Relaxed structures from a DFT study of the reaction H(g) + Cl* → HCl(g) (abstraction by a radical) at a surface Si atom at a step's edge on otherwise H-covered 4H-SiC(000-1) with bilayer steps

They can include metastable forms and reference structures, such as a clean host or a free molecule. Learned potentials proposed many of the starting structures, and made any amorphous part.

A slab (C80ClH71Si80), relaxed in r2SCAN+rVV10 with the first 96 atoms held:
232
Lattice="12.2996 0 0 0 21.3035 0 0 0 22.5" pbc="T T F"
H 0 0 6
H 3.075 0 6
H 6.15 0 6
H 9.225 0 6
H 1.537 2.663 6
H 4.612 2.663 6
H 7.687 2.663 6
H 10.762 2.663 6
H 0 5.326 6
H 3.075 5.326 6
H 6.15 5.326 6
H 9.225 5.326 6
H 1.537 7.989 6
H 4.612 7.989 6
H 7.687 7.989 6
H 10.762 7.989 6
H 0 10.652 6
H 3.075 10.652 6
H 6.15 10.652 6
H 9.225 10.652 6
H 1.537 13.315 6
H 4.612 13.315 6
H 7.687 13.315 6
H 10.762 13.315 6
H 0 15.978 6
H 3.075 15.978 6
H 6.15 15.978 6
H 9.225 15.978 6
H 1.537 18.641 6
H 4.612 18.641 6
H 7.687 18.641 6
H 10.762 18.641 6
Si 0 0 7.49
Si 3.075 0 7.49
Si 6.15 0 7.49
Si 9.225 0 7.49
Si 1.537 2.663 7.49
Si 4.612 2.663 7.49
Si 7.687 2.663 7.49
Si 10.762 2.663 7.49
Si 0 5.326 7.49
Si 3.075 5.326 7.49
Si 6.15 5.326 7.49
Si 9.225 5.326 7.49
Si 1.537 7.989 7.49
Si 4.612 7.989 7.49
Si 7.687 7.989 7.49
Si 10.762 7.989 7.49
Si 0 10.652 7.49
Si 3.075 10.652 7.49
Si 6.15 10.652 7.49
Si 9.225 10.652 7.49
Si 1.537 13.315 7.49
Si 4.612 13.315 7.49
Si 7.687 13.315 7.49
Si 10.762 13.315 7.49
Si 0 15.978 7.49
Si 3.075 15.978 7.49
Si 6.15 15.978 7.49
Si 9.225 15.978 7.49
Si 1.537 18.641 7.49
Si 4.612 18.641 7.49
Si 7.687 18.641 7.49
Si 10.762 18.641 7.49
C 0 1.775 8.117
C 3.075 1.775 8.117
C 6.15 1.775 8.117
C 9.225 1.775 8.117
C 1.537 4.438 8.117
C 4.612 4.438 8.117
C 7.687 4.438 8.117
C 10.762 4.438 8.117
C 0 7.101 8.117
C 3.075 7.101 8.117
C 6.15 7.101 8.117
C 9.225 7.101 8.117
C 1.537 9.764 8.117
C 4.612 9.764 8.117
C 7.687 9.764 8.117
C 10.762 9.764 8.117
C 0 12.427 8.117
C 3.075 12.427 8.117
C 6.15 12.427 8.117
C 9.225 12.427 8.117
C 1.537 15.09 8.117
C 4.612 15.09 8.117
C 7.687 15.09 8.117
C 10.762 15.09 8.117
C 0 17.753 8.117
C 3.075 17.753 8.117
C 6.15 17.753 8.117
C 9.225 17.753 8.117
C 1.537 20.416 8.117
C 4.612 20.416 8.117
C 7.687 20.416 8.117
C 10.762 20.416 8.117
Si 0 1.779 10.002
Si 3.075 1.779 10.003
Si 6.15 1.78 10.003
Si 9.225 1.779 10.002
Si 1.537 4.441 9.999
Si 4.611 4.439 9.996
Si 7.689 4.439 9.996
Si 10.762 4.441 9.999
Si 0 7.103 10
Si 3.074 7.101 9.998
Si 6.15 7.091 10.004
Si 9.226 7.101 9.998
Si 1.537 9.761 9.999
Si 4.609 9.757 10.005
Si 7.69 9.757 10.005
Si 10.763 9.761 9.999
Si 0 12.424 9.998
Si 3.074 12.423 9.998
Si 6.15 12.424 9.997
Si 9.225 12.423 9.998
Si 1.537 15.09 10.008
Si 4.612 15.09 10.008
Si 7.687 15.09 10.008
Si 10.762 15.09 10.008
Si 0 17.748 10.014
Si 3.075 17.748 10.014
Si 6.15 17.748 10.014
Si 9.225 17.748 10.014
Si 1.538 20.423 9.986
Si 4.613 20.423 9.986
Si 7.687 20.423 9.986
Si 10.762 20.423 9.986
C 1.537 0.888 10.591
C 4.612 0.889 10.591
C 7.687 0.889 10.591
C 10.763 0.889 10.591
C 0 3.555 10.591
C 3.074 3.554 10.591
C 6.15 3.556 10.591
C 9.225 3.553 10.591
C 1.537 6.216 10.583
C 4.606 6.212 10.574
C 7.694 6.212 10.574
C 10.763 6.216 10.583
C 0 8.875 10.632
C 3.073 8.874 10.632
C 9.226 8.874 10.632
C 1.538 11.534 10.63
C 4.613 11.533 10.628
C 7.686 11.533 10.628
C 10.762 11.534 10.629
C 0 14.196 10.628
C 3.075 14.196 10.628
C 6.15 14.196 10.628
C 9.224 14.195 10.628
C 0 19.537 10.567
C 3.075 19.537 10.567
C 6.15 19.537 10.567
C 9.225 19.537 10.567
C 6.15 8.859 10.664
C 1.537 16.867 10.663
C 4.613 16.867 10.664
C 7.687 16.867 10.664
C 10.762 16.867 10.663
H 1.537 0.883 11.692
H 4.612 0.883 11.692
H 7.687 0.884 11.692
H 10.762 0.883 11.692
H 0 3.558 11.692
H 3.077 3.559 11.692
H 6.15 3.564 11.692
H 9.223 3.558 11.692
H 1.539 6.201 11.682
H 4.602 6.191 11.671
H 7.698 6.191 11.671
H 10.761 6.2 11.682
H 0 19.585 11.661
H 3.075 19.585 11.661
H 6.15 19.585 11.661
H 9.225 19.585 11.661
Si 0 8.873 12.513
Si 3.068 8.87 12.512
Si 6.15 8.915 12.542
Si 9.231 8.87 12.512
Si 1.536 11.522 12.52
Si 4.609 11.529 12.517
Si 7.69 11.529 12.516
Si 10.764 11.522 12.52
Si 0 14.178 12.516
Si 3.074 14.179 12.516
Si 6.15 14.179 12.516
Si 9.225 14.179 12.516
Si 1.537 16.847 12.564
Si 4.612 16.847 12.564
Si 7.687 16.847 12.564
Si 10.762 16.847 12.564
H 0 7.473 13.041
H 3.059 7.473 13.038
H 9.241 7.473 13.038
C 1.536 9.744 13.121
C 4.605 9.749 13.124
C 7.695 9.749 13.124
C 10.763 9.744 13.121
C 0 12.404 13.116
C 3.073 12.404 13.116
C 6.15 12.403 13.115
C 9.227 12.404 13.116
C 1.537 15.055 13.115
C 4.612 15.054 13.115
C 7.688 15.054 13.115
C 10.762 15.055 13.114
C 0 17.605 13.312
C 3.075 17.604 13.312
C 6.15 17.605 13.313
C 9.225 17.605 13.312
H 0 18.696 13.3
H 3.075 18.695 13.299
H 6.149 18.695 13.299
H 9.224 18.695 13.299
Cl 6.15 7.062 13.564
H 1.537 9.743 14.22
H 10.763 9.743 14.22
H 4.6 9.753 14.223
H 7.698 9.754 14.223
H 0 12.41 14.217
H 3.075 12.41 14.217
H 6.15 12.409 14.216
H 9.224 12.41 14.217
H 1.537 15.042 14.215
H 4.612 15.042 14.216
H 7.688 15.042 14.216
H 10.762 15.042 14.215
H 0 17.305 14.369
H 3.074 17.305 14.369
H 6.149 17.306 14.37
H 9.225 17.306 14.369

A slab (C80ClH72Si80, net moment 1 μB), relaxed in r2SCAN+rVV10 with the first 96 atoms held:
233
Lattice="12.2996 0 0 0 21.3035 0 0 0 22.5" pbc="T T F"
H 0 0 6
H 3.075 0 6
H 6.15 0 6
H 9.225 0 6
H 1.537 2.663 6
H 4.612 2.663 6
H 7.687 2.663 6
H 10.762 2.663 6
H 0 5.326 6
H 3.075 5.326 6
H 6.15 5.326 6
H 9.225 5.326 6
H 1.537 7.989 6
H 4.612 7.989 6
H 7.687 7.989 6
H 10.762 7.989 6
H 0 10.652 6
H 3.075 10.652 6
H 6.15 10.652 6
H 9.225 10.652 6
H 1.537 13.315 6
H 4.612 13.315 6
H 7.687 13.315 6
H 10.762 13.315 6
H 0 15.978 6
H 3.075 15.978 6
H 6.15 15.978 6
H 9.225 15.978 6
H 1.537 18.641 6
H 4.612 18.641 6
H 7.687 18.641 6
H 10.762 18.641 6
Si 0 0 7.49
Si 3.075 0 7.49
Si 6.15 0 7.49
Si 9.225 0 7.49
Si 1.537 2.663 7.49
Si 4.612 2.663 7.49
Si 7.687 2.663 7.49
Si 10.762 2.663 7.49
Si 0 5.326 7.49
Si 3.075 5.326 7.49
Si 6.15 5.326 7.49
Si 9.225 5.326 7.49
Si 1.537 7.989 7.49
Si 4.612 7.989 7.49
Si 7.687 7.989 7.49
Si 10.762 7.989 7.49
Si 0 10.652 7.49
Si 3.075 10.652 7.49
Si 6.15 10.652 7.49
Si 9.225 10.652 7.49
Si 1.537 13.315 7.49
Si 4.612 13.315 7.49
Si 7.687 13.315 7.49
Si 10.762 13.315 7.49
Si 0 15.978 7.49
Si 3.075 15.978 7.49
Si 6.15 15.978 7.49
Si 9.225 15.978 7.49
Si 1.537 18.641 7.49
Si 4.612 18.641 7.49
Si 7.687 18.641 7.49
Si 10.762 18.641 7.49
C 0 1.775 8.117
C 3.075 1.775 8.117
C 6.15 1.775 8.117
C 9.225 1.775 8.117
C 1.537 4.438 8.117
C 4.612 4.438 8.117
C 7.687 4.438 8.117
C 10.762 4.438 8.117
C 0 7.101 8.117
C 3.075 7.101 8.117
C 6.15 7.101 8.117
C 9.225 7.101 8.117
C 1.537 9.764 8.117
C 4.612 9.764 8.117
C 7.687 9.764 8.117
C 10.762 9.764 8.117
C 0 12.427 8.117
C 3.075 12.427 8.117
C 6.15 12.427 8.117
C 9.225 12.427 8.117
C 1.537 15.09 8.117
C 4.612 15.09 8.117
C 7.687 15.09 8.117
C 10.762 15.09 8.117
C 0 17.753 8.117
C 3.075 17.753 8.117
C 6.15 17.753 8.117
C 9.225 17.753 8.117
C 1.537 20.416 8.117
C 4.612 20.416 8.117
C 7.687 20.416 8.117
C 10.762 20.416 8.117
Si 0 1.779 10.002
Si 3.075 1.779 10.002
Si 6.15 1.78 10.002
Si 9.225 1.778 10.003
Si 1.537 4.441 9.999
Si 4.611 4.439 9.996
Si 7.689 4.439 9.997
Si 10.763 4.441 9.999
Si 0 7.103 10
Si 3.073 7.101 9.998
Si 6.15 7.091 10.003
Si 9.226 7.101 9.997
Si 1.536 9.762 9.999
Si 4.609 9.757 10.005
Si 7.69 9.757 10.005
Si 10.763 9.762 9.999
Si 0 12.424 9.998
Si 3.074 12.423 9.998
Si 6.15 12.424 9.997
Si 9.225 12.423 9.998
Si 1.537 15.09 10.008
Si 4.612 15.09 10.008
Si 7.687 15.09 10.008
Si 10.762 15.09 10.008
Si 0 17.747 10.014
Si 3.075 17.748 10.014
Si 6.15 17.748 10.014
Si 9.225 17.748 10.014
Si 1.537 20.423 9.986
Si 4.612 20.423 9.986
Si 7.687 20.423 9.986
Si 10.762 20.423 9.986
C 1.537 0.888 10.59
C 4.613 0.889 10.591
C 7.687 0.889 10.591
C 10.763 0.888 10.591
C 0 3.554 10.591
C 3.074 3.554 10.591
C 6.149 3.555 10.588
C 9.226 3.553 10.59
C 1.537 6.216 10.583
C 4.606 6.212 10.574
C 7.693 6.212 10.572
C 10.763 6.216 10.583
C 0 8.875 10.632
C 3.073 8.874 10.632
C 9.227 8.874 10.632
C 1.537 11.535 10.63
C 4.613 11.533 10.629
C 7.686 11.533 10.628
C 10.762 11.534 10.63
C 0 14.196 10.628
C 3.075 14.195 10.628
C 6.15 14.195 10.628
C 9.224 14.195 10.628
C 0 19.537 10.567
C 3.075 19.537 10.567
C 6.15 19.537 10.567
C 9.225 19.537 10.567
C 6.15 8.86 10.665
C 1.537 16.867 10.663
C 4.612 16.867 10.663
C 7.687 16.867 10.663
C 10.762 16.867 10.663
H 1.538 0.883 11.692
H 4.613 0.884 11.692
H 7.686 0.886 11.692
H 10.763 0.883 11.692
H 0 3.558 11.693
H 3.078 3.559 11.692
H 6.151 3.563 11.691
H 9.222 3.559 11.692
H 1.538 6.201 11.682
H 4.602 6.191 11.671
H 7.699 6.192 11.67
H 10.761 6.201 11.682
H 0 19.584 11.661
H 3.075 19.584 11.661
H 6.15 19.584 11.661
H 9.225 19.584 11.661
Si 0 8.873 12.513
Si 3.068 8.87 12.512
Si 6.15 8.916 12.541
Si 9.231 8.869 12.512
Si 1.536 11.522 12.52
Si 4.609 11.53 12.516
Si 7.69 11.529 12.516
Si 10.764 11.522 12.52
Si 0 14.178 12.516
Si 3.074 14.179 12.516
Si 6.15 14.179 12.516
Si 9.225 14.179 12.516
Si 1.537 16.847 12.564
Si 4.612 16.847 12.564
Si 7.687 16.847 12.564
Si 10.762 16.847 12.564
H 0 7.473 13.041
H 3.059 7.474 13.038
H 9.241 7.472 13.037
C 1.536 9.744 13.121
C 4.604 9.749 13.124
C 7.695 9.749 13.124
C 10.763 9.744 13.121
C 0 12.404 13.117
C 3.073 12.404 13.117
C 6.15 12.403 13.115
C 9.226 12.404 13.116
C 1.537 15.055 13.115
C 4.612 15.054 13.115
C 7.687 15.054 13.115
C 10.762 15.055 13.115
H 7.549 4.435 13.338
C 0 17.605 13.313
C 3.075 17.604 13.313
C 6.15 17.604 13.313
C 9.225 17.604 13.313
H 0 18.695 13.303
H 3.075 18.695 13.303
H 6.15 18.694 13.303
H 9.224 18.695 13.303
Cl 6.149 7.061 13.565
H 1.537 9.743 14.22
H 10.763 9.743 14.22
H 4.6 9.754 14.223
H 7.699 9.754 14.223
H 0 12.411 14.217
H 3.075 12.41 14.217
H 6.149 12.41 14.216
H 9.224 12.41 14.217
H 1.537 15.043 14.215
H 4.612 15.042 14.215
H 7.687 15.042 14.215
H 10.762 15.043 14.215
H 0 17.303 14.369
H 3.075 17.302 14.369
H 6.15 17.302 14.369
H 9.225 17.302 14.369

A slab (C80ClH72Si80, net moment 1 μB), relaxed in r2SCAN+rVV10 with the first 96 atoms held:
233
Lattice="12.2996 0 0 0 21.3035 0 0 0 22.5" pbc="T T F"
H 0 0 6
H 3.075 0 6
H 6.15 0 6
H 9.225 0 6
H 1.537 2.663 6
H 4.612 2.663 6
H 7.687 2.663 6
H 10.762 2.663 6
H 0 5.326 6
H 3.075 5.326 6
H 6.15 5.326 6
H 9.225 5.326 6
H 1.537 7.989 6
H 4.612 7.989 6
H 7.687 7.989 6
H 10.762 7.989 6
H 0 10.652 6
H 3.075 10.652 6
H 6.15 10.652 6
H 9.225 10.652 6
H 1.537 13.315 6
H 4.612 13.315 6
H 7.687 13.315 6
H 10.762 13.315 6
H 0 15.978 6
H 3.075 15.978 6
H 6.15 15.978 6
H 9.225 15.978 6
H 1.537 18.641 6
H 4.612 18.641 6
H 7.687 18.641 6
H 10.762 18.641 6
Si 0 0 7.49
Si 3.075 0 7.49
Si 6.15 0 7.49
Si 9.225 0 7.49
Si 1.537 2.663 7.49
Si 4.612 2.663 7.49
Si 7.687 2.663 7.49
Si 10.762 2.663 7.49
Si 0 5.326 7.49
Si 3.075 5.326 7.49
Si 6.15 5.326 7.49
Si 9.225 5.326 7.49
Si 1.537 7.989 7.49
Si 4.612 7.989 7.49
Si 7.687 7.989 7.49
Si 10.762 7.989 7.49
Si 0 10.652 7.49
Si 3.075 10.652 7.49
Si 6.15 10.652 7.49
Si 9.225 10.652 7.49
Si 1.537 13.315 7.49
Si 4.612 13.315 7.49
Si 7.687 13.315 7.49
Si 10.762 13.315 7.49
Si 0 15.978 7.49
Si 3.075 15.978 7.49
Si 6.15 15.978 7.49
Si 9.225 15.978 7.49
Si 1.537 18.641 7.49
Si 4.612 18.641 7.49
Si 7.687 18.641 7.49
Si 10.762 18.641 7.49
C 0 1.775 8.117
C 3.075 1.775 8.117
C 6.15 1.775 8.117
C 9.225 1.775 8.117
C 1.537 4.438 8.117
C 4.612 4.438 8.117
C 7.687 4.438 8.117
C 10.762 4.438 8.117
C 0 7.101 8.117
C 3.075 7.101 8.117
C 6.15 7.101 8.117
C 9.225 7.101 8.117
C 1.537 9.764 8.117
C 4.612 9.764 8.117
C 7.687 9.764 8.117
C 10.762 9.764 8.117
C 0 12.427 8.117
C 3.075 12.427 8.117
C 6.15 12.427 8.117
C 9.225 12.427 8.117
C 1.537 15.09 8.117
C 4.612 15.09 8.117
C 7.687 15.09 8.117
C 10.762 15.09 8.117
C 0 17.753 8.117
C 3.075 17.753 8.117
C 6.15 17.753 8.117
C 9.225 17.753 8.117
C 1.537 20.416 8.117
C 4.612 20.416 8.117
C 7.687 20.416 8.117
C 10.762 20.416 8.117
Si 0 1.779 10.002
Si 3.075 1.779 10.002
Si 6.15 1.78 10.003
Si 9.225 1.779 10.002
Si 1.537 4.441 9.999
Si 4.611 4.439 9.996
Si 7.689 4.439 9.996
Si 10.762 4.441 9.999
Si 0 7.103 10
Si 3.073 7.101 9.998
Si 6.15 7.091 10.003
Si 9.226 7.101 9.998
Si 1.536 9.762 9.999
Si 4.609 9.757 10.005
Si 7.69 9.757 10.005
Si 10.763 9.762 9.999
Si 0 12.424 9.998
Si 3.074 12.423 9.998
Si 6.15 12.424 9.997
Si 9.226 12.423 9.998
Si 1.537 15.09 10.008
Si 4.612 15.09 10.008
Si 7.687 15.09 10.008
Si 10.762 15.09 10.008
Si 0 17.748 10.014
Si 3.075 17.748 10.014
Si 6.15 17.748 10.014
Si 9.225 17.748 10.014
Si 1.537 20.423 9.986
Si 4.612 20.423 9.986
Si 7.687 20.423 9.986
Si 10.762 20.423 9.986
C 1.537 0.889 10.59
C 4.612 0.889 10.591
C 7.687 0.889 10.591
C 10.762 0.889 10.59
C 0 3.555 10.591
C 3.074 3.554 10.591
C 6.15 3.556 10.591
C 9.225 3.554 10.591
C 1.537 6.216 10.583
C 4.606 6.212 10.574
C 7.693 6.212 10.574
C 10.763 6.216 10.583
C 0 8.875 10.632
C 3.073 8.874 10.632
C 9.227 8.874 10.632
C 1.537 11.535 10.63
C 4.613 11.533 10.628
C 7.686 11.533 10.628
C 10.762 11.535 10.63
C 0 14.196 10.628
C 3.075 14.195 10.628
C 6.15 14.195 10.628
C 9.224 14.195 10.628
C 0 19.537 10.567
C 3.075 19.537 10.567
C 6.15 19.537 10.567
C 9.225 19.537 10.567
C 6.15 8.859 10.664
C 1.537 16.867 10.663
C 4.612 16.867 10.663
C 7.687 16.867 10.663
C 10.762 16.867 10.663
H 1.537 0.883 11.692
H 4.612 0.884 11.692
H 7.687 0.884 11.692
H 10.762 0.883 11.692
H 0 3.558 11.692
H 3.076 3.559 11.692
H 6.15 3.564 11.692
H 9.223 3.559 11.692
H 1.539 6.201 11.682
H 4.601 6.191 11.671
H 7.699 6.191 11.671
H 10.761 6.201 11.682
H 0 19.584 11.661
H 3.075 19.585 11.661
H 6.15 19.585 11.661
H 9.225 19.585 11.661
Si 0 8.874 12.514
Si 3.068 8.87 12.512
Si 6.15 8.918 12.539
Si 9.231 8.87 12.512
Si 1.536 11.522 12.52
Si 4.609 11.53 12.516
Si 7.69 11.53 12.516
Si 10.764 11.522 12.52
Si 0 14.179 12.517
Si 3.074 14.18 12.516
Si 6.15 14.179 12.517
Si 9.226 14.18 12.516
Si 1.537 16.848 12.564
Si 4.612 16.847 12.564
Si 7.687 16.847 12.564
Si 10.762 16.848 12.564
H 0 7.473 13.041
H 3.059 7.473 13.038
H 9.241 7.473 13.038
C 1.536 9.744 13.121
C 4.605 9.749 13.122
C 7.695 9.75 13.123
C 10.763 9.744 13.121
C 0 12.404 13.117
C 3.073 12.405 13.116
C 6.15 12.403 13.115
C 9.227 12.405 13.116
C 1.537 15.055 13.115
C 4.612 15.054 13.115
C 7.688 15.054 13.115
C 10.763 15.055 13.115
C 0 17.605 13.313
C 3.075 17.605 13.313
C 6.15 17.604 13.313
C 9.225 17.605 13.313
H 0 18.696 13.302
H 3.075 18.695 13.302
H 6.15 18.695 13.302
H 9.224 18.695 13.302
Cl 6.15 7.06 13.563
H 1.537 9.743 14.22
H 10.762 9.743 14.22
H 4.605 9.754 14.222
H 7.695 9.754 14.222
H 0 12.411 14.217
H 3.076 12.41 14.217
H 6.15 12.408 14.216
H 9.224 12.41 14.217
H 1.537 15.043 14.215
H 4.612 15.042 14.216
H 7.688 15.042 14.216
H 10.762 15.043 14.215
H 0 17.304 14.369
H 3.075 17.303 14.369
H 6.15 17.303 14.369
H 9.225 17.303 14.369
H 6.125 8.716 15.854
